Relaxed surfaces of Ti2Ge3Si (Pmma)

Miller indices refer to the conventional cell with roughly a = 3.7 Å, b = 3.7 Å, c = 14.2 Å. A slab's termination, or an adsorbate's site, needn't be the most stable one. Unless it was free, the lattice is the bulk crystal's, which may come from another functional.

A (001) slab (6 Ge, 2 Si and 4 Ti atoms), relaxed in RPBE:
12
Lattice="3.6695 0 0 0 3.6995 0 0 0 27.2314" pbc="T T F"
Ge 1.835 0.925 7.387
Ti 0 2.775 8.004
Ge 0 0.925 10.034
Si 1.835 2.775 10.019
Ti 1.835 0.925 12.096
Ge 0 2.775 12.698
Ge 0 0.925 14.534
Ti 1.835 2.775 15.136
Si 1.835 0.925 17.212
Ge 0 2.775 17.198
Ti 0 0.925 19.227
Ge 1.835 2.775 19.844

A (001) slab with H added as an adsorbate (24 Ge, 1 H, 8 Si and 16 Ti atoms), relaxed in RPBE with the first 24 atoms held:
49
Lattice="0 7.399 0 -7.3389 -3.6995 0 0 0 27.2314" pbc="T T F"
Ge -5.504 -2.775 6.137
Ge -5.504 0.925 6.137
Ge -1.835 0.925 6.137
Ge -1.835 4.624 6.137
Ti -3.669 -0.925 6.754
Ti -3.669 2.775 6.754
Ti 0 2.775 6.754
Ti 0 6.474 6.754
Si -5.504 -0.925 8.769
Si -1.835 -0.925 8.769
Ge -3.669 0.925 8.784
Ge 0 0.925 8.784
Si -5.504 2.775 8.769
Si -1.835 2.775 8.769
Ge -3.669 4.624 8.784
Ge 0 4.624 8.784
Ti -5.504 -2.775 10.846
Ti -5.504 0.925 10.846
Ti -1.835 0.925 10.846
Ti -1.835 4.624 10.846
Ge -3.669 -0.925 11.448
Ge -3.669 2.775 11.448
Ge 0 2.775 11.448
Ge 0 6.474 11.448
Ge -3.669 0.928 13.289
Ge -0.001 0.922 13.289
Ge -3.669 4.621 13.289
Ge -0.001 4.627 13.289
Ti -5.504 -0.925 13.874
Ti -1.844 -0.925 13.878
Ti -5.504 2.775 13.882
Ti -1.825 2.775 13.878
Ge -7.332 -0.925 15.961
Ge -3.676 -0.925 15.961
Si -5.504 0.934 15.974
Si -1.835 0.925 15.96
Ge -3.661 2.775 15.953
Si -5.504 4.616 15.974
Si -1.835 4.624 15.96
Ge -0.008 6.474 15.953
Ti -7.337 -2.785 17.975
Ti -7.337 0.935 17.975
Ti -3.671 0.935 17.975
Ti -3.671 4.614 17.975
Ge -1.857 -0.925 18.565
Ge -5.504 2.775 18.606
Ge -1.813 2.775 18.565
Ge -5.504 -0.925 19.067
H -5.504 -0.925 20.647

A (001) slab with H added as an adsorbate (24 Ge, 1 H, 8 Si and 16 Ti atoms), relaxed in RPBE with the first 24 atoms held:
49
Lattice="0 7.399 0 -7.3389 -3.6995 0 0 0 27.2314" pbc="T T F"
Ge -5.504 -2.775 6.137
Ge -5.504 0.925 6.137
Ge -1.835 0.925 6.137
Ge -1.835 4.624 6.137
Ti -3.669 -0.925 6.754
Ti -3.669 2.775 6.754
Ti 0 2.775 6.754
Ti 0 6.474 6.754
Si -5.504 -0.925 8.769
Si -1.835 -0.925 8.769
Ge -3.669 0.925 8.784
Ge 0 0.925 8.784
Si -5.504 2.775 8.769
Si -1.835 2.775 8.769
Ge -3.669 4.624 8.784
Ge 0 4.624 8.784
Ti -5.504 -2.775 10.846
Ti -5.504 0.925 10.846
Ti -1.835 0.925 10.846
Ti -1.835 4.624 10.846
Ge -3.669 -0.925 11.448
Ge -3.669 2.775 11.448
Ge 0 2.775 11.448
Ge 0 6.474 11.448
Ge -7.337 -2.775 13.28
Ge -7.338 0.928 13.29
Ge -3.67 0.927 13.284
Ge -3.666 4.624 13.287
Ti -5.504 -0.926 13.89
Ti -1.838 -0.917 13.889
Ti -5.504 2.777 13.892
Ti -1.828 2.769 13.888
Ge -3.665 2.772 15.949
Ge -7.331 -0.924 15.958
Ge -3.675 -0.923 15.958
Si -5.498 0.934 15.972
Si -1.845 0.927 15.967
Si -5.503 4.624 15.971
Si -1.834 4.623 15.963
Ge 0 6.471 15.959
Ti -7.297 -2.739 18.039
Ti -3.645 0.928 18.001
Ti -7.332 0.954 17.959
Ti -3.63 4.631 17.952
Ge -1.806 -0.892 18.582
Ge -5.462 2.772 18.58
Ge -1.833 2.797 18.567
Ge -5.532 -0.973 18.731
H -6.59 -2.036 19.702

A (001) slab with N added as an adsorbate (24 Ge, 1 N, 8 Si and 16 Ti atoms), relaxed in RPBE with the first 24 atoms held:
49
Lattice="0 7.399 0 -7.3389 -3.6995 0 0 0 27.2314" pbc="T T F"
Ge -5.504 -2.775 6.137
Ge -5.504 0.925 6.137
Ge -1.835 0.925 6.137
Ge -1.835 4.624 6.137
Ti -3.669 -0.925 6.754
Ti -3.669 2.775 6.754
Ti 0 2.775 6.754
Ti 0 6.474 6.754
Si -5.504 -0.925 8.769
Si -1.835 -0.925 8.769
Ge -3.669 0.925 8.784
Ge 0 0.925 8.784
Si -5.504 2.775 8.769
Si -1.835 2.775 8.769
Ge -3.669 4.624 8.784
Ge 0 4.624 8.784
Ti -5.504 -2.775 10.846
Ti -5.504 0.925 10.846
Ti -1.835 0.925 10.846
Ti -1.835 4.624 10.846
Ge -3.669 -0.925 11.448
Ge -3.669 2.775 11.448
Ge 0 2.775 11.448
Ge 0 6.474 11.448
Ge -3.669 0.925 13.296
Ge 0 0.928 13.289
Ge -3.669 4.624 13.296
Ge 0 4.621 13.289
Ti -5.5 -0.925 13.882
Ti -1.837 -0.925 13.871
Ti -5.502 2.775 13.871
Ti -1.839 2.775 13.882
Ge 0 2.775 15.936
Ge 0 6.474 15.905
Si -5.501 -2.774 15.983
Ge -3.67 -0.925 15.978
Si -5.501 0.924 15.983
Si -1.837 0.926 15.983
Ge -3.669 2.775 15.978
Si -1.837 4.624 15.983
Ti -3.669 0.925 17.993
Ti 0 0.888 17.974
Ti -3.669 4.624 17.993
Ti 0 4.662 17.974
Ge -5.515 -0.925 18.585
Ge -1.824 2.775 18.585
Ge -1.944 -0.925 19.05
Ge -5.395 2.775 19.05
N 0 6.474 19.058

A (001) slab with N added as an adsorbate (24 Ge, 1 N, 8 Si and 16 Ti atoms), relaxed in RPBE with the first 24 atoms held:
49
Lattice="0 7.399 0 -7.3389 -3.6995 0 0 0 27.2314" pbc="T T F"
Ge -5.504 -2.775 6.137
Ge -5.504 0.925 6.137
Ge -1.835 0.925 6.137
Ge -1.835 4.624 6.137
Ti -3.669 -0.925 6.754
Ti -3.669 2.775 6.754
Ti 0 2.775 6.754
Ti 0 6.474 6.754
Si -5.504 -0.925 8.769
Si -1.835 -0.925 8.769
Ge -3.669 0.925 8.784
Ge 0 0.925 8.784
Si -5.504 2.775 8.769
Si -1.835 2.775 8.769
Ge -3.669 4.624 8.784
Ge 0 4.624 8.784
Ti -5.504 -2.775 10.846
Ti -5.504 0.925 10.846
Ti -1.835 0.925 10.846
Ti -1.835 4.624 10.846
Ge -3.669 -0.925 11.448
Ge -3.669 2.775 11.448
Ge 0 2.775 11.448
Ge 0 6.474 11.448
Ge -3.666 0.925 13.302
Ge -0.003 0.925 13.286
Ge -3.667 4.624 13.286
Ge -0.003 4.624 13.302
Ti -5.504 -0.921 13.871
Ti -1.835 -0.925 13.868
Ti -5.504 2.771 13.871
Ti -1.835 2.775 13.868
Si -5.504 -2.775 15.898
Si -1.838 0.925 15.948
Si -1.831 4.624 15.948
Ge -7.331 -0.924 15.967
Ge -3.677 -0.924 15.967
Si -5.504 0.925 16.024
Ge -7.331 2.774 15.967
Ge -3.677 2.774 15.967
Ti -7.298 -2.775 17.957
Ti -3.612 0.925 17.978
Ti -3.711 4.624 17.957
Ti -0.057 4.624 17.978
Ge -1.835 -0.925 18.583
Ge -1.835 2.775 18.583
N -5.504 -2.775 19.126
Ge -5.504 -0.852 19.135
Ge -5.504 2.702 19.135

A (001) slab (24 Ge, 8 Si and 16 Ti atoms), relaxed in RPBE with the first 24 atoms held:
48
Lattice="0 7.399 0 -7.3389 -3.6995 0 0 0 27.2314" pbc="T T F"
Ge -5.504 -2.775 6.137
Ge -5.504 0.925 6.137
Ge -1.835 0.925 6.137
Ge -1.835 4.624 6.137
Ti -3.669 -0.925 6.754
Ti -3.669 2.775 6.754
Ti 0 2.775 6.754
Ti 0 6.474 6.754
Si -5.504 -0.925 8.769
Si -1.835 -0.925 8.769
Ge -3.669 0.925 8.784
Ge 0 0.925 8.784
Si -5.504 2.775 8.769
Si -1.835 2.775 8.769
Ge -3.669 4.624 8.784
Ge 0 4.624 8.784
Ti -5.504 -2.775 10.846
Ti -5.504 0.925 10.846
Ti -1.835 0.925 10.846
Ti -1.835 4.624 10.846
Ge -3.669 -0.925 11.448
Ge -3.669 2.775 11.448
Ge 0 2.775 11.448
Ge 0 6.474 11.448
Ge -3.669 0.925 13.284
Ge 0 0.925 13.284
Ge -3.669 4.624 13.284
Ge 0 4.624 13.284
Ti -5.504 -0.925 13.893
Ti -1.835 -0.925 13.893
Ti -5.504 2.775 13.893
Ti -1.835 2.775 13.893
Si -5.504 -2.775 15.97
Ge -3.671 -0.925 15.952
Si -5.504 0.925 15.97
Si -1.835 0.924 15.97
Ge -3.668 2.775 15.952
Ge 0 2.775 15.953
Si -1.835 4.625 15.97
Ge 0 6.474 15.952
Ti -3.669 0.925 17.984
Ti 0 0.925 17.985
Ti -3.669 4.624 17.984
Ti 0 4.624 17.985
Ge -5.504 -0.925 18.592
Ge -1.835 -0.925 18.592
Ge -5.504 2.775 18.592
Ge -1.835 2.775 18.592
